Relaxed surfaces of Ag3SbO4 (P4122)

Miller indices refer to the conventional cell with roughly a = 7.2 Å, c = 8.7 Å. A slab's termination, or an adsorbate's site, needn't be the most stable one. Unless it was free, the lattice is the bulk crystal's, which may come from another functional.

A (110) slab (24 Ag, 32 O and 8 Sb atoms), relaxed in HSE06+D4 with the first 32 atoms held:
64
Lattice="8.7338 0 0 0 10.1111 0 0 0 22.6918" pbc="T T F"
O 4.274 2.192 5.711
O 6.292 4.33 5.678
O 0.258 5.781 5.678
O 2.276 7.919 5.711
O 2.474 4.09 5.982
O 4.076 6.021 5.982
Ag 5.691 0.739 6.226
Ag 7.726 2.895 6.246
Sb 4.489 4.08 6.167
Sb 2.061 6.031 6.167
Ag 7.558 7.216 6.246
Ag 0.86 9.372 6.226
Ag 2.262 1.705 6.434
Ag 4.289 8.406 6.434
O 0.162 1.164 6.994
O 6.388 8.947 6.994
O 4.509 3.953 8.118
O 2.041 6.158 8.118
Ag 4.367 1.513 8.583
Ag 2.183 8.598 8.583
Ag 6.55 3.729 8.769
Ag 0 6.382 8.769
O 6.726 0.91 9.026
Sb 0 1.117 8.979
O 8.591 3.077 8.993
O 6.693 7.034 8.993
Sb 6.55 8.994 8.979
O 8.559 9.201 9.026
O 2.008 1.07 9.186
Ag 2.183 4.144 9.185
Ag 4.367 5.967 9.185
O 4.542 9.041 9.186
O 0.181 1.038 10.98
Ag 8.699 4.052 10.97
O 6.361 9.093 10.998
Ag 6.571 6.116 11.062
O 4.173 0.91 11.154
Sb 2.173 1.152 11.228
O 2.329 3.087 11.156
O 4.275 7.076 11.177
Sb 4.363 9.013 11.208
O 2.362 9.235 11.17
Ag 4.348 3.721 11.34
Ag 2.327 6.329 11.383
Ag 0.035 8.468 11.41
Ag 6.603 1.58 11.461
O 6.392 3.883 11.949
O 0.285 6.069 11.873
O 1.976 1.195 13.164
O 4.474 8.996 13.176
O 6.84 6.1 13.562
Ag 8.679 1.701 13.726
Ag 6.675 8.519 13.667
Ag 5.2 0.807 13.838
Ag 2.628 3.482 13.787
Sb 0.129 6.072 13.8
Ag 3.975 6.624 13.813
Ag 1.974 8.997 13.766
Sb 6.426 4.136 13.867
O 1.929 5.679 14.2
O 0.037 7.941 14.194
O 6.639 2.254 14.282
O 4.687 4.467 14.447
O 8.302 4.297 14.463

A (110) slab with H added as an adsorbate (24 Ag, 1 H, 32 O and 8 Sb atoms), relaxed in HSE06+D4 with the first 32 atoms held:
65
Lattice="8.7338 0 0 0 10.1111 0 0 0 22.6918" pbc="T T F"
O 4.274 2.192 5.711
O 6.292 4.33 5.678
O 0.258 5.781 5.678
O 2.276 7.919 5.711
O 2.474 4.09 5.982
O 4.076 6.021 5.982
Ag 5.691 0.739 6.226
Ag 7.726 2.895 6.246
Sb 4.489 4.08 6.167
Sb 2.061 6.031 6.167
Ag 7.558 7.216 6.246
Ag 0.86 9.372 6.226
Ag 2.262 1.705 6.434
Ag 4.289 8.406 6.434
O 0.162 1.164 6.994
O 6.388 8.947 6.994
O 4.509 3.953 8.118
O 2.041 6.158 8.118
Ag 4.367 1.513 8.583
Ag 2.183 8.598 8.583
Ag 6.55 3.729 8.769
Ag 0 6.382 8.769
O 6.726 0.91 9.026
Sb 0 1.117 8.979
O 8.591 3.077 8.993
O 6.693 7.034 8.993
Sb 6.55 8.994 8.979
O 8.559 9.201 9.026
O 2.008 1.07 9.186
Ag 2.183 4.144 9.185
Ag 4.367 5.967 9.185
O 4.542 9.041 9.186
O 0.18 1.078 10.982
Ag 8.708 4.035 10.999
Ag 0.43 8.011 11.036
O 6.336 9.115 11.025
Ag 6.642 6.166 11.116
O 4.159 0.909 11.155
Sb 2.164 1.169 11.214
O 2.375 3.101 11.161
Ag 4.448 3.707 11.206
O 4.317 7.062 11.203
Sb 4.335 9.006 11.222
O 2.344 9.248 11.166
Ag 6.574 1.593 11.431
Ag 2.511 6.011 11.579
O 6.468 3.881 12.015
O 0.437 5.913 12.17
Ag 7.372 8.988 12.972
O 1.959 1.217 13.168
O 4.393 9.018 13.19
Ag 8.647 1.647 13.728
O 6.747 6.114 13.695
Ag 3.254 2.855 13.809
Ag 4.254 6.694 13.817
Ag 2.114 8.898 13.785
Ag 5.336 0.671 13.888
Sb 6.437 4.106 13.923
Sb 8.729 6.17 14.006
O 0.084 8.048 14.285
O 6.656 2.233 14.373
O 4.634 4.399 14.423
O 8.273 4.365 14.654
O 1.807 5.956 14.776
H 1.909 5.097 15.198

A (110) slab (24 Ag, 32 O and 8 Sb atoms), relaxed in RPBE with the first 32 atoms held:
64
Lattice="9.0497 0 0 0 10.4132 0 0 0 23.0456" pbc="T T F"
O 4.709 4.086 9.458
O 2.079 6.327 9.458
Ag 4.525 1.564 9.959
Ag 2.262 8.85 9.959
Ag 6.787 3.767 10.083
Ag 0 6.646 10.083
O 6.994 0.932 10.437
Sb 0 1.131 10.391
O 8.866 3.142 10.403
O 6.971 7.271 10.403
Sb 6.787 9.282 10.391
O 8.843 9.481 10.437
O 2.056 1.086 10.591
Ag 2.262 4.323 10.639
Ag 4.525 6.09 10.639
O 4.732 9.327 10.591
Ag 0 4.323 12.407
Ag 6.787 6.09 12.407
O 0.207 1.086 12.455
O 6.581 9.327 12.455
O 4.318 0.932 12.609
O 2.446 3.142 12.643
O 4.341 7.271 12.643
O 2.469 9.481 12.609
Sb 2.262 1.131 12.654
Sb 4.525 9.282 12.654
Ag 4.525 3.767 12.962
Ag 2.262 6.646 12.962
Ag 6.787 1.564 13.086
Ag 0 8.85 13.086
O 6.604 4.086 13.587
O 0.184 6.327 13.587
O 6.388 4.227 6.801
O 0.4 6.187 6.801
O 4.258 2.202 7.129
O 2.529 8.211 7.129
O 2.537 4.264 7.248
O 4.251 6.149 7.248
Ag 5.759 0.7 7.503
Ag 7.822 2.781 7.471
Sb 4.587 4.148 7.466
Sb 2.2 6.265 7.466
Ag 8.015 7.632 7.471
Ag 1.028 9.713 7.503
Ag 2.154 1.889 7.71
Ag 4.634 8.524 7.71
O 0.131 1.187 8.335
O 6.657 9.226 8.335
O 2.132 1.187 14.71
O 4.655 9.226 14.71
Ag 0.109 1.889 15.335
Ag 6.679 8.524 15.335
Ag 5.553 0.7 15.543
Ag 1.234 9.713 15.543
Ag 3.49 2.781 15.575
Sb 6.725 4.148 15.58
Sb 0.062 6.265 15.58
Ag 3.298 7.632 15.575
O 8.775 4.264 15.797
O 7.062 6.149 15.797
O 7.054 2.202 15.917
O 8.783 8.211 15.917
O 4.924 4.227 16.245
O 1.863 6.187 16.245

A (110) slab with H added as an adsorbate (24 Ag, 1 H, 32 O and 8 Sb atoms), relaxed in RPBE with the first 36 atoms held:
65
Lattice="9.0497 0 0 0 10.4132 0 0 0 23.0456" pbc="T T F"
O 6.388 4.227 5.551
O 0.4 6.187 5.551
O 4.258 2.202 5.879
O 2.529 8.211 5.879
O 2.537 4.264 5.998
O 4.251 6.149 5.998
Ag 7.822 2.781 6.221
Sb 4.587 4.148 6.216
Sb 2.2 6.265 6.216
Ag 8.015 7.632 6.221
Ag 5.759 0.7 6.253
Ag 1.028 9.713 6.253
Ag 2.154 1.889 6.46
Ag 4.634 8.524 6.46
O 0.131 1.187 7.085
O 6.657 9.226 7.085
O 4.709 4.086 8.208
O 2.079 6.327 8.208
Ag 4.525 1.564 8.709
Ag 2.262 8.85 8.709
Ag 6.787 3.767 8.833
Ag 0 6.646 8.833
Sb 0 1.131 9.141
Sb 6.787 9.282 9.141
O 6.994 0.932 9.187
O 8.866 3.142 9.153
O 6.971 7.271 9.153
O 8.843 9.481 9.187
O 2.056 1.086 9.341
O 4.732 9.327 9.341
Ag 2.262 4.323 9.389
Ag 4.525 6.09 9.389
O 0.207 1.086 11.205
Ag 0 4.323 11.157
Ag 6.787 6.09 11.157
O 6.581 9.327 11.205
O 4.341 0.897 11.438
Sb 2.266 1.146 11.412
O 2.451 3.142 11.37
O 4.338 7.243 11.361
Sb 4.531 9.236 11.412
O 2.467 9.49 11.392
Ag 6.762 1.752 11.594
Ag 9.045 8.678 11.611
Ag 2.288 6.597 11.7
Ag 4.438 3.825 11.804
O 0.199 6.329 12.419
O 6.471 4.213 12.51
O 2.035 1.175 13.459
O 4.731 9.182 13.471
Ag 8.946 1.768 13.979
Ag 6.774 8.544 14.103
Ag 5.544 0.76 14.168
Ag 1.167 9.679 14.183
Ag 3.315 7.7 14.325
Ag 3.299 2.775 14.364
Sb 6.836 4.167 14.437
O 8.883 4.229 14.433
Sb 0.162 6.249 14.407
O 8.828 8.161 14.786
O 6.944 2.267 14.892
O 7.143 6.073 14.925
O 1.985 6.161 15.033
O 4.893 4.17 15.217
H 4.545 5.072 15.347

A (110) slab with H added as an adsorbate (24 Ag, 1 H, 32 O and 8 Sb atoms), relaxed in RPBE with the first 36 atoms held:
65
Lattice="9.0497 0 0 0 10.4132 0 0 0 23.0456" pbc="T T F"
O 6.388 4.227 5.551
O 0.4 6.187 5.551
O 4.258 2.202 5.879
O 2.529 8.211 5.879
O 2.537 4.264 5.998
O 4.251 6.149 5.998
Ag 7.822 2.781 6.221
Sb 4.587 4.148 6.216
Sb 2.2 6.265 6.216
Ag 8.015 7.632 6.221
Ag 5.759 0.7 6.253
Ag 1.028 9.713 6.253
Ag 2.154 1.889 6.46
Ag 4.634 8.524 6.46
O 0.131 1.187 7.085
O 6.657 9.226 7.085
O 4.709 4.086 8.208
O 2.079 6.327 8.208
Ag 4.525 1.564 8.709
Ag 2.262 8.85 8.709
Ag 6.787 3.767 8.833
Ag 0 6.646 8.833
Sb 0 1.131 9.141
Sb 6.787 9.282 9.141
O 6.994 0.932 9.187
O 8.866 3.142 9.153
O 6.971 7.271 9.153
O 8.843 9.481 9.187
O 2.056 1.086 9.341
O 4.732 9.327 9.341
Ag 2.262 4.323 9.389
Ag 4.525 6.09 9.389
O 0.207 1.086 11.205
Ag 0 4.323 11.157
Ag 6.787 6.09 11.157
O 6.581 9.327 11.205
O 2.496 3.176 11.334
O 4.333 0.896 11.391
Sb 2.271 1.189 11.402
O 4.335 7.246 11.352
Sb 4.516 9.244 11.406
O 2.438 9.512 11.428
Ag 0.057 8.511 11.451
Ag 6.792 1.651 11.656
Ag 4.534 3.792 11.766
Ag 2.336 6.551 11.793
O 6.61 4.109 12.475
O 0.267 6.252 12.553
O 2.15 1.24 13.443
O 4.614 9.148 13.481
Ag 1.402 9.555 13.96
Ag 0.107 1.682 14.12
Ag 6.07 7.67 14.102
Ag 5.7 0.483 14.208
Ag 3.583 2.67 14.388
Sb 6.759 3.96 14.446
Sb 0.144 6.053 14.506
Ag 3.28 7.448 14.488
O 8.802 4.079 14.642
O 7.081 2.016 14.739
O 8.902 8.156 14.829
O 7.18 6.012 14.869
O 4.993 4.107 15.167
O 1.85 6.074 15.36
H 8.893 8.308 15.792

A (110) slab (24 Ag, 32 O and 8 Sb atoms), relaxed in RPBE with the first 36 atoms held:
64
Lattice="9.0497 0 0 0 10.4132 0 0 0 23.0456" pbc="T T F"
O 6.388 4.227 5.551
O 0.4 6.187 5.551
O 4.258 2.202 5.879
O 2.529 8.211 5.879
O 2.537 4.264 5.998
O 4.251 6.149 5.998
Ag 7.822 2.781 6.221
Sb 4.587 4.148 6.216
Sb 2.2 6.265 6.216
Ag 8.015 7.632 6.221
Ag 5.759 0.7 6.253
Ag 1.028 9.713 6.253
Ag 2.154 1.889 6.46
Ag 4.634 8.524 6.46
O 0.131 1.187 7.085
O 6.657 9.226 7.085
O 4.709 4.086 8.208
O 2.079 6.327 8.208
Ag 4.525 1.564 8.709
Ag 2.262 8.85 8.709
Ag 6.787 3.767 8.833
Ag 0 6.646 8.833
Sb 0 1.131 9.141
Sb 6.787 9.282 9.141
O 6.994 0.932 9.187
O 8.866 3.142 9.153
O 6.971 7.271 9.153
O 8.843 9.481 9.187
O 2.056 1.086 9.341
O 4.732 9.327 9.341
Ag 2.262 4.323 9.389
Ag 4.525 6.09 9.389
O 0.207 1.086 11.205
Ag 0 4.323 11.157
Ag 6.787 6.09 11.157
O 6.581 9.327 11.205
O 2.462 3.15 11.338
O 4.324 7.263 11.337
O 4.335 0.902 11.386
Sb 2.27 1.162 11.416
Sb 4.517 9.251 11.416
O 2.452 9.509 11.386
Ag 6.814 1.733 11.676
Ag 4.482 3.811 11.74
Ag 2.305 6.601 11.741
Ag 9.023 8.666 11.666
O 6.555 4.146 12.38
O 0.233 6.265 12.384
O 2.135 1.225 13.461
O 4.655 9.184 13.461
Ag 0.107 1.905 14.084
Ag 6.683 8.506 14.078
Ag 5.578 0.697 14.191
Ag 1.208 9.712 14.184
Ag 3.507 2.776 14.369
Sb 6.718 4.154 14.371
Sb 0.068 6.258 14.375
Ag 3.282 7.634 14.37
O 7.048 2.201 14.631
O 8.77 4.26 14.597
O 7.065 6.152 14.597
O 8.789 8.212 14.633
O 4.929 4.217 15.067
O 1.858 6.195 15.068

A (110) slab with CO added as an adsorbate (24 Ag, 1 C, 33 O and 8 Sb atoms), relaxed in r2SCAN with the first 32 atoms held:
66
Lattice="8.7338 0 0 0 10.1111 0 0 0 22.6918" pbc="T T F"
O 4.274 2.192 5.711
O 6.292 4.33 5.678
O 0.258 5.781 5.678
O 2.276 7.919 5.711
O 2.474 4.09 5.982
O 4.076 6.021 5.982
Ag 5.691 0.739 6.226
Ag 7.726 2.895 6.246
Sb 4.489 4.08 6.167
Sb 2.061 6.031 6.167
Ag 7.558 7.216 6.246
Ag 0.86 9.372 6.226
Ag 2.262 1.705 6.434
Ag 4.289 8.406 6.434
O 0.162 1.164 6.994
O 6.388 8.947 6.994
O 4.509 3.953 8.118
O 2.041 6.158 8.118
Ag 4.367 1.513 8.583
Ag 2.183 8.598 8.583
Ag 6.55 3.729 8.769
Ag 0 6.382 8.769
O 6.726 0.91 9.026
Sb 0 1.117 8.979
O 8.591 3.077 8.993
O 6.693 7.034 8.993
Sb 6.55 8.994 8.979
O 8.559 9.201 9.026
O 2.008 1.07 9.186
Ag 2.183 4.144 9.185
Ag 4.367 5.967 9.185
O 4.542 9.041 9.186
Ag 6.601 5.919 10.892
O 0.144 1.019 11.001
O 6.384 9.073 10.994
Ag 0.009 4.038 11.102
O 2.379 9.183 11.146
O 4.191 0.895 11.223
O 2.222 3.055 11.195
O 4.254 7.024 11.193
Sb 4.384 8.977 11.239
Sb 2.164 1.109 11.262
Ag 6.485 1.756 11.349
Ag 2.213 6.374 11.375
Ag 8.677 8.509 11.472
Ag 4.109 3.896 11.603
O 6.25 4.032 12.013
O 0.175 6.243 12.091
O 1.92 1.052 13.196
O 4.646 8.917 13.203
Ag 8.462 1.605 13.632
O 8.434 4.023 13.73
Ag 5.357 0.744 13.84
Ag 3.781 6.795 13.807
Ag 6.733 8.368 13.761
Ag 1.175 9.323 13.851
Sb 6.392 4.123 13.95
Sb 0.17 5.954 14.017
O 4.556 4.596 14.183
O 6.498 2.325 14.613
O 1.936 5.641 14.607
O 6.976 5.882 14.602
O 8.708 7.811 14.559
Ag 2.777 3.609 14.948
C 2.313 1.948 15.892
O 2.103 0.97 16.425
